Relaxed structures: F-43m GaSb(110) on Fd-3m La2Hf2O7(110)

3 cells of GaSb(110) on 1 of La2Hf2O7(110), with [1-1-2] along [1-10]; the film is strained by +1.5% and +1.5% in the plane and −0.7% along its normal. The learned potential PET-MAD placed the film on the substrate, for up to three pairs of terminations. DFT then relaxed up to 6 Å on each side of the interface, with the rest of the substrate held and the rest of the film rigid, and the same atoms of each slab alone.

The strained slab of F-43m GaSb(110) alone (33 Ga and 33 Sb atoms), relaxed in r2SCAN+rVV10:
66
Lattice="7.5917 0 0 0 10.7363 0 0 0 35.84" pbc="T T F"
Sb 6.461 3.318 6.97
Sb 3.932 6.898 6.969
Sb 1.402 10.476 6.968
Ga 6.686 0.791 7.719
Ga 4.155 4.372 7.72
Ga 1.625 7.95 7.72
Ga 2.494 0.522 9.277
Ga 7.555 4.101 9.278
Ga 5.025 7.68 9.277
Sb 2.483 3.197 9.367
Sb 7.545 6.775 9.367
Sb 5.014 10.354 9.366
Ga 6.324 0.545 11.499
Sb 6.317 3.223 11.471
Ga 3.793 4.125 11.499
Sb 3.788 6.803 11.47
Ga 1.263 7.703 11.499
Sb 1.257 10.381 11.47
Ga 2.518 0.545 13.63
Sb 2.503 3.219 13.63
Ga 7.579 4.123 13.63
Sb 7.564 6.798 13.63
Ga 5.048 7.702 13.63
Sb 5.034 10.377 13.63
Ga 6.314 0.545 15.775
Sb 6.299 3.219 15.775
Ga 3.783 4.123 15.775
Sb 3.768 6.798 15.775
Ga 1.252 7.702 15.775
Sb 1.238 10.377 15.775
Ga 2.518 0.545 17.92
Sb 2.503 3.219 17.92
Ga 7.579 4.123 17.92
Sb 7.564 6.798 17.92
Ga 5.048 7.702 17.92
Sb 5.034 10.377 17.92
Ga 6.314 0.545 20.066
Sb 6.299 3.219 20.066
Ga 3.783 4.123 20.066
Sb 3.768 6.798 20.066
Ga 1.252 7.702 20.066
Sb 1.238 10.377 20.066
Ga 2.518 0.545 22.211
Sb 2.503 3.219 22.211
Ga 7.579 4.123 22.211
Sb 7.564 6.798 22.211
Ga 5.048 7.702 22.211
Sb 5.034 10.377 22.211
Ga 6.325 0.551 24.346
Ga 3.794 4.13 24.346
Ga 1.264 7.709 24.346
Sb 6.318 3.231 24.371
Sb 3.787 6.81 24.371
Sb 1.257 10.389 24.371
Sb 2.484 3.206 26.475
Sb 7.545 6.785 26.475
Sb 5.014 10.364 26.475
Ga 2.496 0.528 26.582
Ga 7.557 4.107 26.582
Ga 5.027 7.686 26.582
Ga 6.676 0.813 28.126
Ga 4.145 4.392 28.126
Ga 1.615 7.97 28.126
Sb 6.451 3.337 28.889
Sb 3.921 6.915 28.889
Sb 1.39 10.494 28.889
